Relaxed point defects in Mg2SiS4 (Pnma)

Each is one defect in a periodic cell, named by the atoms that it adds and removes. Nearby atoms may have rearranged, and its site needn't be the most stable one. Unless it was free, the lattice is the bulk crystal's, which may come from another functional.

One S vacancy (Mg32S63Si16), relaxed in r2SCAN:
111
Lattice="0 -7.4339 -11.8524 0 0 -23.7047 12.7222 14.8678 11.8524" pbc="T T T"
S 2.115 -3.576 -31.131
Mg 3.433 -1.92 -29.531
S 0.817 -5.575 -28.086
Mg 6.352 -0.006 -26.661
Si 1.145 -1.871 -26.109
S 2.115 -3.552 -25.216
S 2.118 -0.188 -25.198
S 5.182 1.858 -25.192
S 8.466 3.898 -25.165
Mg 0.012 -3.723 -23.711
Mg 3.416 -1.885 -23.666
Si 5.222 1.858 -23.092
S 1.181 -1.848 -22.29
S 0.831 -5.575 -22.15
S 7.19 1.858 -22.219
S 4.263 0.191 -22.147
Mg 2.813 1.858 -20.756
Mg 6.446 3.83 -20.839
Mg 9.799 5.584 -20.785
Si 1.157 -1.84 -20.185
S 2.141 -3.504 -19.27
S 2.115 -0.141 -19.279
S 8.47 3.892 -19.259
S 5.532 5.534 -19.208
S 8.465 7.253 -19.248
S 11.537 9.292 -19.209
Si 7.498 5.568 -18.342
Mg 0.014 -3.717 -17.786
Mg 12.719 7.44 -17.77
Mg 12.719 11.145 -17.77
Mg 3.433 -1.797 -17.678
Si 5.215 1.858 -17.588
S 1.165 -1.86 -16.361
S 4.262 0.199 -16.371
S 7.163 1.858 -16.432
S 4.262 3.518 -16.371
S 10.599 7.616 -16.281
S 0.837 -5.575 -16.235
S 7.538 5.584 -16.243
Si 11.578 9.292 -15.376
Mg 6.335 0.036 -14.913
Mg 3.009 1.858 -14.867
Mg 6.335 3.681 -14.913
Mg 9.782 5.569 -14.87
Si 1.145 -1.846 -14.257
S 2.115 -0.165 -13.364
S 5.192 1.858 -13.408
S 8.466 3.885 -13.358
S 11.896 12.998 -13.404
S 2.118 -3.529 -13.345
S 5.526 5.561 -13.279
S 8.466 7.253 -13.313
S 11.543 9.292 -13.269
Si 7.495 5.552 -12.447
Mg 0.012 0.006 -11.858
Mg 9.316 9.292 -11.894
Mg 3.416 -1.832 -11.813
Si 5.222 1.858 -11.311
S 1.181 -1.869 -10.437
S 4.246 0.184 -10.387
S 7.184 1.858 -10.44
S 4.246 3.533 -10.387
S 10.614 7.614 -10.352
S 10.614 10.971 -10.352
S 0.792 -5.575 -10.35
S 7.564 5.52 -10.337
Si 11.588 9.292 -9.44
Mg 6.446 7.321 -8.987
Mg 6.349 0.01 -8.883
Mg 6.349 3.707 -8.883
Mg 9.799 5.567 -8.933
Mg 2.939 1.858 -8.833
Si 1.157 -1.877 -8.333
S 5.183 1.858 -7.459
S 11.912 13.02 -7.477
S 2.141 -0.213 -7.418
S 8.465 3.898 -7.395
S 5.532 5.617 -7.355
S 8.47 7.258 -7.407
S 11.545 9.292 -7.339
Si 7.498 5.582 -6.49
Mg 0.014 0 -5.933
Mg 9.267 9.292 -5.924
Si 5.219 1.858 -5.35
S 1.165 -1.857 -4.509
S 7.184 1.858 -4.493
S 4.247 0.18 -4.449
S 4.247 3.537 -4.449
S 7.538 5.567 -4.391
S 10.623 7.608 -4.438
S 10.623 10.976 -4.438
Si 11.588 9.292 -3.535
Mg 6.352 3.723 -2.956
Mg 9.782 5.582 -3.018
Mg 2.936 1.858 -2.908
S 11.896 13.021 -1.552
S 8.466 7.265 -1.505
S 5.526 5.59 -1.427
S 11.544 9.292 -1.43
Si 7.495 5.599 -0.595
Mg 9.282 9.292 -0.075
Mg 12.702 7.423 -0.025
Mg 12.702 11.162 -0.025
S 7.564 5.631 1.515
S 10.593 7.613 1.485
S 10.593 10.972 1.485
S 4.263 3.526 1.558
Si 11.556 9.292 2.393
S 11.912 12.999 4.376
Mg 9.292 9.292 5.885
S 10.599 10.969 7.424
